Relaxed point defects in GaN (P63mc)

Each is one defect in a periodic cell, named by the atoms that it adds and removes. Nearby atoms may have rearranged, and its site needn't be the most stable one. Unless it was free, the lattice is the bulk crystal's, which may come from another functional.

Mg in place of one Ga atom (Ga35MgN36, charge -1), relaxed in r2SCAN:
72
Lattice="9.5494 0 0 4.7747 8.27 0 0 0 10.3669" pbc="T T T"
N 9.553 7.35 1.949
N 3.187 1.836 1.954
N 6.368 1.835 1.954
N 9.552 1.836 2.025
N 4.779 4.593 1.952
N 7.962 4.594 1.954
N 11.145 4.594 1.954
N 12.735 7.35 1.955
N 6.371 7.35 1.955
Ga 1.581 0.927 2.592
Ga 4.778 0.919 2.583
Ga 7.975 0.926 2.592
Ga 3.184 3.673 2.583
Ga 6.373 3.673 2.583
Ga 9.553 3.658 2.592
Ga 4.778 6.434 2.583
Ga 7.96 6.43 2.584
Ga 11.146 6.43 2.584
N 4.781 0.92 4.54
N 3.191 3.679 4.539
N 6.372 3.678 4.539
N 4.781 6.434 4.54
N 7.966 6.435 4.54
N 11.147 6.435 4.54
N 1.604 0.918 4.556
N 7.959 0.918 4.555
N 9.557 3.685 4.556
Ga 3.191 1.84 5.183
Ga 6.372 1.839 5.183
Ga 9.556 1.841 5.187
Ga 4.782 4.597 5.182
Ga 7.964 4.598 5.184
Ga 11.148 4.598 5.184
Ga 6.374 7.353 5.184
Ga 9.556 7.354 5.184
Ga 12.738 7.353 5.184
N 3.192 1.841 7.128
N 6.363 1.84 7.128
N 9.552 1.836 7.139
N 4.779 4.593 7.134
N 7.956 4.595 7.129
N 11.151 4.595 7.128
N 6.369 7.343 7.129
N 9.553 7.349 7.136
N 12.736 7.343 7.129
Ga 1.602 0.914 7.79
Ga 4.777 0.921 7.782
Ga 7.954 0.914 7.789
Ga 3.186 3.674 7.779
Ga 6.372 3.673 7.778
Ga 9.554 3.681 7.791
Ga 4.778 6.433 7.778
Ga 7.958 6.429 7.783
Ga 11.147 6.429 7.783
N 1.664 0.886 9.702
N 4.782 0.924 9.729
N 7.902 0.885 9.702
N 3.194 3.68 9.73
N 6.373 3.679 9.729
N 9.559 3.753 9.702
N 4.782 6.434 9.729
N 7.964 6.434 9.729
N 11.15 6.433 9.729
Ga 3.182 1.829 10.358
Ga 6.382 1.828 10.358
Mg 9.556 1.84 10.354
Ga 4.783 4.598 10.363
Ga 7.981 4.596 10.358
Ga 11.134 4.595 10.359
Ga 6.381 7.368 10.359
Ga 9.557 7.354 10.357
Ga 12.733 7.367 10.359

Mg in place of one Ga atom (Ga35MgN36, charge +1), loosely relaxed in r2SCAN:
72
Lattice="9.5494 0 0 4.7747 8.27 0 0 0 10.3669" pbc="T T T"
Ga 6.474 1.917 0.176
Ga 12.853 7.406 0.177
N 8.316 1.128 0.315
N 9.199 1.634 1.667
N 3.079 1.809 1.922
N 11.066 4.517 1.922
N 4.719 4.561 1.936
N 7.875 4.581 1.922
N 6.313 7.285 1.922
N 9.504 7.324 1.944
N 6.23 1.832 2.092
N 12.66 7.235 2.093
Ga 1.482 0.841 2.466
Ga 9.428 3.619 2.466
Ga 4.655 0.877 2.613
Ga 3.13 3.644 2.573
Ga 6.295 3.679 2.62
Ga 11.046 6.348 2.612
Ga 4.742 6.368 2.62
Ga 7.921 6.41 2.578
Ga 7.76 0.804 2.695
N 1.539 0.911 4.449
N 9.516 3.636 4.451
N 3.166 3.667 4.522
N 7.945 6.426 4.525
N 4.729 0.892 4.555
N 7.92 0.898 4.634
N 6.335 3.682 4.557
N 4.764 6.404 4.557
N 11.094 6.408 4.553
Ga 3.149 1.832 5.144
Ga 9.553 1.842 5.142
Ga 7.936 4.589 5.146
Ga 11.118 4.57 5.144
Ga 6.35 7.337 5.146
Ga 6.292 1.855 5.151
Ga 4.75 4.581 5.205
Ga 9.524 7.337 5.205
Ga 12.708 7.28 5.151
N 3.225 1.847 7.094
N 6.374 1.863 7.131
N 7.959 4.608 7.091
N 11.172 4.624 7.094
N 6.379 7.346 7.091
N 12.759 7.344 7.13
N 9.609 1.872 7.159
N 4.788 4.602 7.15
N 9.573 7.364 7.154
Ga 7.987 0.935 7.355
Ga 1.685 0.886 7.747
Ga 9.568 3.773 7.747
Ga 4.804 0.928 7.797
Ga 3.192 3.68 7.759
Ga 6.386 3.696 7.786
Ga 4.803 6.439 7.786
Ga 7.973 6.442 7.764
Ga 11.164 6.452 7.799
N 1.843 0.86 9.644
N 9.623 3.925 9.643
N 3.225 3.7 9.711
N 6.422 3.69 9.736
N 4.814 6.475 9.735
N 8.015 6.466 9.707
N 4.96 0.964 9.751
N 11.27 6.57 9.753
Mg 9.898 2.041 10.063
Ga 3.308 1.851 10.34
Ga 8.002 4.644 10.335
Ga 11.214 4.697 10.34
Ga 6.429 7.366 10.335
Ga 4.811 4.616 10.354
Ga 9.601 7.382 10.361

Mg in place of one Ga atom (Ga35MgN36, atomic moments summing to 0.8 μB), relaxed in r2SCAN:
72
Lattice="9.5494 0 0 4.7747 8.27 0 0 0 10.3669" pbc="T T T"
Ga 3.186 1.839 0.001
Ga 6.381 1.843 0.003
Ga 4.786 4.6 0.001
Ga 11.142 4.596 0
Ga 12.743 7.359 0.003
N 4.778 4.593 1.95
N 9.554 7.35 1.949
N 3.186 1.836 1.954
N 6.368 1.836 1.954
N 9.55 1.835 2.02
N 7.962 4.595 1.952
N 11.144 4.594 1.953
N 6.371 7.35 1.953
N 12.735 7.349 1.954
Ga 1.578 0.922 2.597
Ga 4.776 0.916 2.59
Ga 7.972 0.923 2.599
Ga 3.183 3.673 2.588
Ga 6.371 3.675 2.587
Ga 9.549 3.657 2.595
Ga 4.779 6.431 2.588
Ga 7.959 6.43 2.588
Ga 11.142 6.429 2.589
N 4.782 0.92 4.542
N 3.191 3.679 4.54
N 6.372 3.679 4.539
N 4.782 6.434 4.54
N 7.967 6.436 4.54
N 11.147 6.436 4.541
N 1.604 0.918 4.556
N 7.959 0.918 4.557
N 9.556 3.685 4.555
Ga 3.192 1.842 5.182
Ga 6.372 1.843 5.181
Ga 9.558 1.842 5.184
Ga 4.782 4.598 5.181
Ga 7.964 4.6 5.181
Ga 11.149 4.598 5.182
Ga 6.375 7.352 5.182
Ga 9.557 7.354 5.184
Ga 12.74 7.352 5.182
N 3.191 1.84 7.128
N 6.362 1.84 7.129
N 9.551 1.834 7.141
N 4.776 4.591 7.134
N 7.954 4.595 7.127
N 11.149 4.594 7.128
N 6.368 7.341 7.127
N 9.552 7.349 7.137
N 12.736 7.34 7.129
Ga 1.602 0.908 7.781
Ga 4.775 0.917 7.776
Ga 7.95 0.909 7.774
Ga 3.184 3.673 7.777
Ga 6.369 3.674 7.774
Ga 9.549 3.683 7.783
Ga 4.778 6.429 7.774
Ga 7.957 6.427 7.778
Ga 11.144 6.427 7.777
N 1.67 0.883 9.696
N 4.783 0.923 9.726
N 7.891 0.878 9.694
N 3.194 3.68 9.728
N 6.375 3.68 9.727
N 9.559 3.757 9.696
N 4.784 6.435 9.727
N 7.968 6.436 9.726
N 11.15 6.436 9.726
Mg 9.564 1.846 10.358
Ga 7.984 4.603 10.363
Ga 6.387 7.366 10.365
Ga 9.559 7.355 10.364
